Relaxed structures from a DFT study of W on Rh's site at the 1/2⟨110⟩ edge dislocation in Rh (Fm-3m)

They can include metastable forms and reference structures, such as a clean host or a free molecule. Learned potentials proposed many of the starting structures, and made any amorphous part.

The defect in the dipole's cell (Rh743W), relaxed in PBEsol with the first 508 atoms held:
744
Lattice="41.6992 0 0 0.0692 26.1953 2.3156 0 0 9.2623" pbc="T T T"
Rh 36.153 1.019 0.745
Rh 14 1.176 0.719
Rh 38.925 1.153 0.724
Rh 0.006 1.285 0.7
Rh 11.214 1.309 0.691
Rh 2.791 1.379 0.671
Rh 5.601 1.407 0.656
Rh 8.422 1.389 0.664
Rh 22.491 7.32 0.716
Rh 25.157 7.276 0.715
Rh 27.825 7.275 0.715
Rh 30.493 7.317 0.715
Rh 19.832 7.403 0.717
Rh 33.156 7.396 0.716
Rh 17.188 7.516 0.725
Rh 35.806 7.503 0.72
Rh 38.43 7.634 0.739
Rh 33.389 0.894 0.767
Rh 14.578 7.658 0.751
Rh 12.017 7.824 0.811
Rh 41.007 7.792 0.788
Rh 1.848 7.905 0.868
Rh 4.384 7.889 0.949
Rh 9.481 7.899 0.9
Rh 6.939 7.875 0.963
Rh 7.033 3.547 1.344
Rh 12.718 3.399 1.441
Rh 1.308 3.503 1.411
Rh 9.903 3.521 1.391
Rh 4.162 3.551 1.354
Rh 34.696 3.109 1.502
Rh 37.447 3.234 1.481
Rh 40.213 3.371 1.452
Rh 21.224 9.548 1.485
Rh 23.859 9.484 1.477
Rh 26.498 9.463 1.474
Rh 29.138 9.481 1.477
Rh 31.776 9.541 1.483
Rh 18.597 9.649 1.496
Rh 34.407 9.638 1.492
Rh 15.987 9.783 1.515
Rh 37.022 9.764 1.509
Rh 13.395 9.936 1.548
Rh 39.62 9.91 1.537
Rh 34.248 16.243 1.51
Rh 36.844 16.389 1.54
Rh 0.509 10.043 1.577
Rh 3.093 10.103 1.615
Rh 5.663 10.103 1.632
Rh 8.229 10.099 1.623
Rh 10.809 10.058 1.59
Rh 13.569 16.535 1.557
Rh 39.457 16.518 1.558
Rh 0.388 16.619 1.567
Rh 10.941 16.633 1.568
Rh 3.026 16.684 1.574
Rh 5.665 16.708 1.577
Rh 8.304 16.691 1.575
Rh 5.607 5.671 1.94
Rh 2.731 5.662 2.002
Rh 8.459 5.662 1.965
Rh 11.401 5.601 2.108
Rh 16.992 5.339 2.244
Rh 35.967 5.327 2.25
Rh 14.24 5.472 2.208
Rh 38.702 5.452 2.223
Rh 41.498 5.583 2.156
Rh 22.575 11.704 2.241
Rh 25.194 11.664 2.229
Rh 27.812 11.662 2.229
Rh 30.432 11.698 2.241
Rh 7.062 25.436 2.25
Rh 30.541 5.136 2.273
Rh 33.25 5.219 2.264
Rh 19.958 11.789 2.258
Rh 33.052 11.78 2.257
Rh 17.351 11.916 2.278
Rh 35.662 11.901 2.276
Rh 38.263 12.043 2.299
Rh 14.754 12.065 2.305
Rh 12.157 12.201 2.336
Rh 40.862 12.181 2.328
Rh 35.438 18.519 2.309
Rh 38.056 18.652 2.33
Rh 1.667 18.846 2.336
Rh 12.33 18.779 2.334
Rh 40.704 18.763 2.335
Rh 4.334 18.893 2.336
Rh 7.002 18.897 2.336
Rh 9.669 18.858 2.336
Rh 34.92 25 2.33
Rh 37.693 25.135 2.309
Rh 12.598 25.284 2.283
Rh 40.458 25.262 2.287
Rh 1.52 25.368 2.266
Rh 4.286 25.429 2.251
Rh 9.834 25.385 2.261
Rh 1.765 12.274 2.36
Rh 4.365 12.309 2.383
Rh 6.959 12.308 2.386
Rh 9.555 12.281 2.368
Rh 37.538 1.086 3.05
Rh 12.607 1.247 3.021
Rh 40.314 1.221 3.028
Rh 1.398 1.339 3
Rh 4.191 1.401 2.976
Rh 7.014 1.404 2.972
Rh 9.82 1.358 2.991
Rh 23.824 7.293 3.031
Rh 26.491 7.27 3.03
Rh 29.16 7.291 3.031
Rh 21.16 7.357 3.032
Rh 31.826 7.352 3.031
Rh 34.484 7.447 3.033
Rh 18.507 7.456 3.035
Rh 15.878 7.583 3.05
Rh 37.122 7.566 3.042
Rh 31.704 13.924 3.019
Rh 34.305 14.039 3.05
Rh 34.77 0.955 3.071
Rh 13.291 7.742 3.093
Rh 39.725 7.71 3.074
Rh 0.58 7.864 3.14
Rh 16.117 14.2 3.079
Rh 36.904 14.182 3.078
Rh 13.514 14.338 3.102
Rh 39.507 14.319 3.099
Rh 0.423 14.427 3.116
Rh 10.9 14.44 3.12
Rh 3.044 14.491 3.131
Rh 5.663 14.512 3.139
Rh 8.281 14.496 3.134
Rh 36.52 20.767 3.131
Rh 39.245 20.887 3.111
Rh 0.26 20.987 3.099
Rh 11.084 21.003 3.098
Rh 2.967 21.057 3.092
Rh 5.671 21.086 3.089
Rh 8.376 21.067 3.091
Rh 3.115 7.908 3.229
Rh 10.748 7.88 3.169
Rh 5.66 7.875 3.282
Rh 8.213 7.888 3.255
Rh 2.727 3.541 3.696
Rh 5.598 3.55 3.658
Rh 8.47 3.543 3.677
Rh 11.318 3.47 3.736
Rh 33.324 3.054 3.827
Rh 36.07 3.17 3.808
Rh 14.108 3.325 3.774
Rh 38.828 3.302 3.783
Rh 41.604 3.441 3.75
Rh 22.541 9.511 3.796
Rh 25.179 9.468 3.791
Rh 27.818 9.467 3.79
Rh 30.457 9.506 3.795
Rh 19.909 9.594 3.805
Rh 33.093 9.586 3.803
Rh 17.29 9.713 3.82
Rh 35.717 9.698 3.815
Rh 38.323 9.835 3.837
Rh 14.689 9.859 3.846
Rh 32.954 16.171 3.806
Rh 35.545 16.317 3.842
Rh 1.567 23.199 3.843
Rh 9.782 23.215 3.841
Rh 4.304 23.256 3.836
Rh 7.043 23.263 3.835
Rh 12.102 10.006 3.884
Rh 40.914 9.983 3.872
Rh 1.802 10.084 3.913
Rh 4.38 10.106 3.942
Rh 6.945 10.101 3.946
Rh 9.517 10.087 3.924
Rh 14.877 16.474 3.865
Rh 38.149 16.457 3.866
Rh 12.256 16.589 3.879
Rh 40.77 16.573 3.879
Rh 1.706 16.656 3.886
Rh 4.346 16.701 3.892
Rh 6.985 16.704 3.892
Rh 9.623 16.667 3.887
Rh 35.018 22.852 3.903
Rh 37.778 22.985 3.877
Rh 12.524 23.124 3.856
Rh 40.526 23.104 3.858
Rh 9.921 5.642 4.338
Rh 4.181 5.672 4.271
Rh 7.027 5.668 4.258
Rh 1.252 5.631 4.398
Rh 15.623 5.404 4.545
Rh 12.839 5.542 4.488
Rh 40.089 5.519 4.515
Rh 26.503 11.659 4.543
Rh 31.895 5.173 4.585
Rh 34.607 5.27 4.573
Rh 37.33 5.388 4.554
Rh 21.266 11.741 4.565
Rh 23.885 11.679 4.55
Rh 29.122 11.675 4.55
Rh 31.743 11.733 4.564
Rh 18.653 11.848 4.583
Rh 34.359 11.836 4.581
Rh 16.052 11.989 4.606
Rh 36.964 11.971 4.602
Rh 13.456 12.138 4.636
Rh 39.562 12.115 4.629
Rh 34.145 18.441 4.602
Rh 36.742 18.589 4.638
Rh 13.655 18.728 4.648
Rh 39.378 18.711 4.65
Rh 36.308 25.068 4.635
Rh 39.076 25.2 4.614
Rh 0.14 25.319 4.592
Rh 11.216 25.34 4.587
Rh 2.901 25.405 4.573
Rh 5.673 25.44 4.565
Rh 8.449 25.417 4.569
Rh 0.464 12.235 4.659
Rh 10.856 12.248 4.668
Rh 3.066 12.298 4.689
Rh 5.662 12.311 4.703
Rh 8.256 12.3 4.695
Rh 0.334 18.808 4.651
Rh 11.001 18.823 4.651
Rh 3 18.874 4.652
Rh 5.669 18.9 4.652
Rh 8.336 18.883 4.652
Rh 0.006 1.285 5.331
Rh 11.214 1.309 5.322
Rh 2.791 1.379 5.302
Rh 5.601 1.407 5.287
Rh 8.422 1.389 5.295
Rh 22.491 7.32 5.347
Rh 25.157 7.276 5.346
Rh 27.825 7.275 5.346
Rh 30.493 7.317 5.347
Rh 19.832 7.403 5.348
Rh 33.156 7.396 5.347
Rh 30.403 13.889 5.319
Rh 33.389 0.894 5.398
Rh 36.153 1.019 5.376
Rh 14 1.176 5.35
Rh 38.925 1.153 5.355
Rh 17.188 7.516 5.356
Rh 35.806 7.503 5.351
Rh 38.43 7.634 5.37
Rh 14.578 7.658 5.382
Rh 12.017 7.824 5.443
Rh 41.007 7.792 5.419
Rh 33.005 13.975 5.351
Rh 35.604 14.11 5.38
Rh 14.817 14.272 5.407
Rh 38.204 14.253 5.405
Rh 12.208 14.394 5.427
Rh 40.813 14.378 5.423
Rh 1.733 14.465 5.44
Rh 9.59 14.474 5.443
Rh 37.885 20.829 5.435
Rh 40.603 20.94 5.42
Rh 1.614 21.026 5.41
Rh 9.729 21.04 5.409
Rh 12.44 20.958 5.419
Rh 4.32 21.077 5.406
Rh 7.023 21.083 5.405
Rh 1.848 7.905 5.5
Rh 9.481 7.899 5.531
Rh 4.354 14.506 5.452
Rh 6.972 14.509 5.454
Rh 35.145 20.702 5.464
Rh 4.384 7.889 5.58
Rh 6.939 7.875 5.594
Rh 1.308 3.503 6.042
Rh 7.033 3.547 5.975
Rh 9.903 3.521 6.022
Rh 4.162 3.551 5.985
Rh 34.696 3.109 6.133
Rh 37.447 3.234 6.112
Rh 12.718 3.399 6.072
Rh 40.213 3.371 6.083
Rh 21.224 9.548 6.116
Rh 23.859 9.484 6.108
Rh 26.498 9.463 6.105
Rh 29.138 9.481 6.108
Rh 31.776 9.541 6.114
Rh 18.597 9.649 6.127
Rh 34.407 9.638 6.123
Rh 15.987 9.783 6.147
Rh 37.022 9.764 6.14
Rh 34.248 16.243 6.141
Rh 5.673 23.266 6.15
Rh 13.395 9.936 6.179
Rh 39.62 9.91 6.169
Rh 0.509 10.043 6.208
Rh 3.093 10.103 6.246
Rh 10.809 10.058 6.221
Rh 36.844 16.389 6.171
Rh 13.569 16.535 6.188
Rh 39.457 16.518 6.189
Rh 0.388 16.619 6.198
Rh 10.941 16.633 6.199
Rh 3.026 16.684 6.205
Rh 5.665 16.708 6.208
Rh 8.304 16.691 6.206
Rh 36.4 22.92 6.205
Rh 39.153 23.047 6.183
Rh 0.198 23.155 6.166
Rh 2.935 23.233 6.154
Rh 8.413 23.245 6.153
Rh 11.152 23.174 6.163
Rh 5.663 10.103 6.263
Rh 8.229 10.099 6.254
Rh 2.731 5.662 6.633
Rh 5.607 5.671 6.571
Rh 8.459 5.662 6.597
Rh 11.401 5.601 6.739
Rh 14.24 5.472 6.839
Rh 41.498 5.583 6.787
Rh 30.541 5.136 6.904
Rh 33.25 5.219 6.895
Rh 16.992 5.339 6.875
Rh 35.967 5.327 6.881
Rh 38.702 5.452 6.854
Rh 22.575 11.704 6.872
Rh 25.194 11.664 6.86
Rh 27.812 11.662 6.861
Rh 30.432 11.698 6.872
Rh 19.958 11.789 6.889
Rh 33.052 11.78 6.888
Rh 17.351 11.916 6.909
Rh 35.662 11.901 6.907
Rh 38.263 12.043 6.93
Rh 14.754 12.065 6.936
Rh 35.438 18.519 6.94
Rh 37.693 25.135 6.94
Rh 12.598 25.284 6.914
Rh 40.458 25.262 6.919
Rh 1.52 25.368 6.897
Rh 4.286 25.429 6.883
Rh 7.062 25.436 6.881
Rh 9.834 25.385 6.892
Rh 12.157 12.201 6.967
Rh 40.862 12.181 6.959
Rh 1.765 12.274 6.991
Rh 4.365 12.309 7.014
Rh 6.959 12.308 7.017
Rh 9.555 12.281 6.999
Rh 38.056 18.652 6.961
Rh 1.667 18.846 6.967
Rh 12.33 18.779 6.965
Rh 40.704 18.763 6.967
Rh 4.334 18.893 6.967
Rh 7.002 18.897 6.967
Rh 9.669 18.858 6.967
Rh 34.92 25 6.961
Rh 1.398 1.339 7.631
Rh 4.191 1.401 7.607
Rh 7.014 1.404 7.603
Rh 9.82 1.358 7.622
Rh 31.704 13.924 7.65
Rh 34.77 0.955 7.702
Rh 37.538 1.086 7.681
Rh 12.607 1.247 7.652
Rh 40.314 1.221 7.659
Rh 23.824 7.293 7.662
Rh 26.491 7.27 7.661
Rh 29.16 7.291 7.662
Rh 21.16 7.357 7.663
Rh 31.826 7.352 7.662
Rh 34.484 7.447 7.663
Rh 18.507 7.456 7.666
Rh 15.878 7.583 7.681
Rh 37.122 7.566 7.673
Rh 13.291 7.742 7.723
Rh 39.725 7.71 7.705
Rh 34.305 14.039 7.682
Rh 16.117 14.2 7.711
Rh 36.904 14.182 7.709
Rh 13.514 14.338 7.733
Rh 39.507 14.319 7.73
Rh 0.423 14.427 7.747
Rh 39.245 20.887 7.742
Rh 0.26 20.987 7.73
Rh 11.084 21.003 7.729
Rh 2.967 21.057 7.723
Rh 5.671 21.086 7.721
Rh 8.376 21.067 7.722
Rh 0.58 7.864 7.771
Rh 10.748 7.88 7.8
Rh 10.9 14.44 7.751
Rh 3.044 14.491 7.762
Rh 5.663 14.512 7.77
Rh 8.281 14.496 7.765
Rh 36.52 20.767 7.763
Rh 3.115 7.909 7.86
Rh 5.66 7.875 7.913
Rh 8.213 7.888 7.885
Rh 2.727 3.541 8.327
Rh 5.598 3.55 8.288
Rh 8.47 3.543 8.308
Rh 36.07 3.17 8.439
Rh 14.108 3.325 8.405
Rh 38.828 3.302 8.414
Rh 41.604 3.441 8.381
Rh 11.318 3.469 8.366
Rh 22.541 9.511 8.427
Rh 25.179 9.468 8.421
Rh 27.818 9.467 8.421
Rh 30.457 9.506 8.426
Rh 19.909 9.594 8.436
Rh 33.093 9.586 8.434
Rh 35.717 9.698 8.446
Rh 32.954 16.171 8.437
Rh 33.324 3.054 8.457
Rh 17.29 9.713 8.451
Rh 38.323 9.835 8.468
Rh 14.689 9.859 8.477
Rh 12.102 10.006 8.515
Rh 40.914 9.983 8.503
Rh 1.802 10.084 8.544
Rh 35.545 16.317 8.473
Rh 14.877 16.474 8.496
Rh 38.149 16.457 8.497
Rh 12.256 16.589 8.51
Rh 40.77 16.573 8.51
Rh 1.706 16.656 8.517
Rh 4.346 16.701 8.523
Rh 6.985 16.704 8.523
Rh 9.623 16.667 8.518
Rh 35.018 22.852 8.534
Rh 37.778 22.985 8.508
Rh 12.524 23.124 8.487
Rh 40.526 23.104 8.489
Rh 1.567 23.199 8.474
Rh 9.782 23.215 8.472
Rh 4.304 23.256 8.467
Rh 7.043 23.263 8.466
Rh 4.38 10.106 8.573
Rh 6.945 10.101 8.577
Rh 9.517 10.087 8.555
Rh 4.181 5.672 8.902
Rh 7.027 5.668 8.889
Rh 1.251 5.631 9.029
Rh 9.921 5.642 8.969
Rh 12.839 5.542 9.119
Rh 40.089 5.519 9.145
Rh 31.895 5.173 9.216
Rh 34.607 5.27 9.204
Rh 15.623 5.404 9.176
Rh 37.33 5.388 9.185
Rh 21.266 11.741 9.196
Rh 23.885 11.679 9.181
Rh 26.503 11.659 9.174
Rh 29.122 11.675 9.181
Rh 31.743 11.733 9.195
Rh 18.653 11.848 9.214
Rh 34.359 11.836 9.212
Rh 16.052 11.989 9.237
Rh 36.964 11.971 9.233
Rh 34.145 18.441 9.233
Rh 39.076 25.2 9.245
Rh 0.14 25.319 9.223
Rh 11.216 25.34 9.218
Rh 2.901 25.405 9.204
Rh 5.673 25.44 9.196
Rh 8.449 25.417 9.2
Rh 13.456 12.138 9.266
Rh 39.562 12.115 9.259
Rh 0.464 12.235 9.29
Rh 10.856 12.248 9.299
Rh 3.066 12.298 9.32
Rh 5.662 12.311 9.334
Rh 8.256 12.3 9.326
Rh 36.742 18.589 9.269
Rh 13.655 18.728 9.279
Rh 39.378 18.711 9.28
Rh 0.334 18.808 9.282
Rh 11.001 18.823 9.282
Rh 3 18.874 9.282
Rh 5.669 18.9 9.283
Rh 8.336 18.883 9.282
Rh 36.308 25.068 9.266
Rh 30.403 13.889 9.95
Rh 33.005 13.975 9.982
Rh 35.604 14.11 10.011
Rh 14.817 14.272 10.038
Rh 38.204 14.253 10.035
Rh 1.614 21.026 10.041
Rh 9.729 21.04 10.04
Rh 12.44 20.958 10.05
Rh 4.32 21.078 10.036
Rh 7.023 21.083 10.036
Rh 12.208 14.394 10.057
Rh 40.813 14.378 10.054
Rh 1.733 14.465 10.071
Rh 4.354 14.506 10.083
Rh 6.972 14.509 10.085
Rh 9.59 14.474 10.074
Rh 35.145 20.702 10.095
Rh 37.885 20.829 10.066
Rh 40.603 20.94 10.051
Rh 36.4 22.92 10.836
Rh 39.153 23.047 10.813
Rh 0.198 23.155 10.796
Rh 2.935 23.233 10.785
Rh 8.413 23.245 10.784
Rh 11.152 23.174 10.794
Rh 5.673 23.266 10.781
Rh 16.778 1.035 0.743
Rh 25.082 0.74 0.8
Rh 27.857 0.734 0.8
Rh 22.317 0.796 0.787
Rh 30.63 0.793 0.788
Rh 19.553 0.9 0.766
Rh 23.942 16.062 1.43
Rh 29.078 16.065 1.433
Rh 23.738 2.932 1.527
Rh 26.478 2.907 1.53
Rh 29.216 2.93 1.528
Rh 20.998 3.011 1.515
Rh 31.954 3.004 1.519
Rh 18.252 3.119 1.498
Rh 15.493 3.253 1.474
Rh 21.36 16.123 1.467
Rh 31.661 16.116 1.469
Rh 18.774 16.253 1.507
Rh 16.181 16.406 1.539
Rh 25.235 18.282 2.085
Rh 27.789 18.288 2.098
Rh 22.698 18.266 2.166
Rh 30.327 18.261 2.171
Rh 20.16 18.365 2.25
Rh 22.426 5.139 2.272
Rh 25.132 5.091 2.277
Rh 27.837 5.091 2.277
Rh 19.713 5.226 2.261
Rh 32.865 18.36 2.255
Rh 17.592 18.532 2.305
Rh 14.976 18.669 2.327
Rh 18.147 25.011 2.331
Rh 15.366 25.155 2.306
Rh 23.723 24.786 2.391
Rh 26.535 24.762 2.393
Rh 29.353 24.784 2.385
Rh 20.931 24.876 2.355
Rh 32.14 24.872 2.354
Rh 15.389 1.106 3.047
Rh 21.311 13.933 3.018
Rh 23.912 13.872 2.99
Rh 26.507 13.86 2.979
Rh 29.102 13.869 2.99
Rh 26.489 0.746 3.12
Rh 23.697 0.766 3.111
Rh 29.247 0.757 3.11
Rh 32.01 0.84 3.093
Rh 20.918 0.859 3.095
Rh 18.163 0.966 3.069
Rh 18.713 14.05 3.05
Rh 16.524 20.782 3.131
Rh 13.797 20.905 3.11
Rh 33.756 20.635 3.175
Rh 19.302 20.652 3.185
Rh 22.198 20.544 3.318
Rh 30.886 20.527 3.299
Rh 25.108 20.502 3.413
Rh 27.952 20.508 3.421
Rh 25.227 16.069 3.738
Rh 27.793 16.066 3.739
Rh 25.109 2.914 3.845
Rh 27.848 2.911 3.847
Rh 22.368 2.968 3.838
Rh 30.585 2.962 3.84
Rh 19.625 3.061 3.824
Rh 16.873 3.183 3.803
Rh 22.653 16.087 3.763
Rh 30.368 16.08 3.765
Rh 20.068 16.181 3.803
Rh 17.48 16.333 3.84
Rh 20.857 22.719 3.947
Rh 32.242 22.715 3.937
Rh 18.018 22.865 3.9
Rh 15.271 23.004 3.876
W 23.668 22.599 4
Rh 26.494 22.625 4.028
Rh 29.433 22.622 3.99
Rh 23.963 18.272 4.438
Rh 26.515 18.292 4.401
Rh 29.061 18.267 4.442
Rh 21.431 18.3 4.526
Rh 31.595 18.293 4.533
Rh 23.78 5.108 4.592
Rh 26.485 5.085 4.593
Rh 29.187 5.105 4.59
Rh 21.07 5.179 4.583
Rh 18.356 5.277 4.569
Rh 18.884 18.453 4.597
Rh 16.289 18.604 4.635
Rh 16.753 25.086 4.633
Rh 13.981 25.222 4.61
Rh 22.341 24.814 4.681
Rh 25.108 24.767 4.704
Rh 27.949 24.76 4.702
Rh 30.75 24.822 4.686
Rh 19.538 24.939 4.655
Rh 33.532 24.935 4.657
Rh 22.613 13.894 5.318
Rh 25.21 13.862 5.297
Rh 27.804 13.86 5.297
Rh 20.011 13.984 5.349
Rh 25.088 0.737 5.425
Rh 27.863 0.737 5.433
Rh 22.31 0.796 5.412
Rh 30.629 0.791 5.418
Rh 19.548 0.901 5.398
Rh 16.779 1.034 5.373
Rh 17.415 14.125 5.381
Rh 15.159 20.847 5.435
Rh 32.34 20.574 5.54
Rh 17.903 20.718 5.463
Rh 20.724 20.582 5.556
Rh 23.687 20.506 5.706
Rh 26.524 20.5 5.744
Rh 29.407 20.506 5.688
Rh 20.997 3.01 6.148
Rh 18.251 3.119 6.13
Rh 15.493 3.252 6.105
Rh 21.359 16.117 6.098
Rh 23.942 16.072 6.061
Rh 26.51 16.063 6.051
Rh 29.079 16.066 6.064
Rh 31.661 16.115 6.101
Rh 18.775 16.254 6.138
Rh 23.739 2.933 6.158
Rh 26.478 2.905 6.162
Rh 29.217 2.93 6.161
Rh 31.954 3.004 6.15
Rh 16.181 16.406 6.17
Rh 19.422 22.79 6.227
Rh 33.634 22.783 6.234
Rh 16.65 22.937 6.207
Rh 13.896 23.067 6.181
Rh 25.072 22.632 6.313
Rh 27.974 22.616 6.318
Rh 22.258 22.659 6.264
Rh 30.838 22.657 6.28
Rh 25.236 18.295 6.726
Rh 27.79 18.282 6.727
Rh 22.69 18.26 6.801
Rh 30.328 18.263 6.803
Rh 22.425 5.14 6.903
Rh 25.133 5.092 6.907
Rh 27.836 5.09 6.908
Rh 19.713 5.226 6.893
Rh 20.158 18.365 6.881
Rh 32.866 18.36 6.887
Rh 17.591 18.533 6.936
Rh 15.365 25.155 6.937
Rh 14.976 18.67 6.959
Rh 23.721 24.794 7.027
Rh 26.542 24.761 7.021
Rh 29.347 24.782 7.011
Rh 20.931 24.874 6.982
Rh 32.141 24.872 6.986
Rh 18.149 25.011 6.958
Rh 21.312 13.932 7.649
Rh 23.913 13.874 7.62
Rh 26.507 13.859 7.61
Rh 29.103 13.869 7.621
Rh 26.468 0.729 7.748
Rh 20.936 0.843 7.724
Rh 23.698 0.777 7.726
Rh 29.248 0.758 7.743
Rh 32.008 0.839 7.724
Rh 18.165 0.966 7.701
Rh 15.391 1.105 7.677
Rh 18.713 14.051 7.681
Rh 13.798 20.906 7.741
Rh 19.297 20.645 7.81
Rh 33.755 20.635 7.806
Rh 16.526 20.784 7.764
Rh 22.196 20.541 7.949
Rh 30.874 20.531 7.937
Rh 27.964 20.494 8.042
Rh 25.115 20.513 8.051
Rh 16.874 3.184 8.434
Rh 22.652 16.087 8.394
Rh 25.228 16.069 8.367
Rh 27.793 16.064 8.369
Rh 30.369 16.08 8.396
Rh 20.068 16.18 8.435
Rh 25.109 2.914 8.477
Rh 27.847 2.91 8.477
Rh 22.368 2.968 8.47
Rh 30.585 2.963 8.472
Rh 19.627 3.06 8.455
Rh 17.48 16.332 8.471
Rh 18.035 22.865 8.534
Rh 15.271 23.004 8.507
Rh 23.658 22.629 8.629
Rh 29.407 22.625 8.623
Rh 20.79 22.717 8.57
Rh 32.241 22.714 8.568
Rh 26.583 22.618 8.655
Rh 26.514 18.298 9.032
Rh 23.964 18.271 9.064
Rh 29.062 18.265 9.076
Rh 23.78 5.11 9.222
Rh 26.484 5.085 9.224
Rh 29.188 5.107 9.222
Rh 21.071 5.178 9.214
Rh 18.355 5.279 9.201
Rh 21.428 18.303 9.158
Rh 31.596 18.294 9.163
Rh 18.882 18.45 9.229
Rh 13.981 25.222 9.241
Rh 16.289 18.605 9.266
Rh 22.323 24.82 9.316
Rh 25.127 24.76 9.335
Rh 27.949 24.769 9.342
Rh 30.748 24.82 9.315
Rh 19.54 24.941 9.291
Rh 33.531 24.934 9.288
Rh 16.754 25.084 9.263
Rh 22.612 13.895 9.948
Rh 25.211 13.863 9.928
Rh 27.804 13.86 9.928
Rh 20.011 13.984 9.981
Rh 17.415 14.125 10.012
Rh 17.91 20.718 10.101
Rh 15.159 20.847 10.066
Rh 20.731 20.587 10.187
Rh 32.342 20.574 10.169
Rh 23.668 20.497 10.322
Rh 29.394 20.506 10.329
Rh 26.536 20.503 10.372
Rh 26.511 16.068 10.681
Rh 16.65 22.936 10.833
Rh 13.896 23.067 10.811
Rh 22.268 22.66 10.94
Rh 30.838 22.655 10.906
Rh 19.429 22.792 10.874
Rh 33.634 22.783 10.865
Rh 25.069 22.617 10.983
Rh 27.974 22.621 10.975
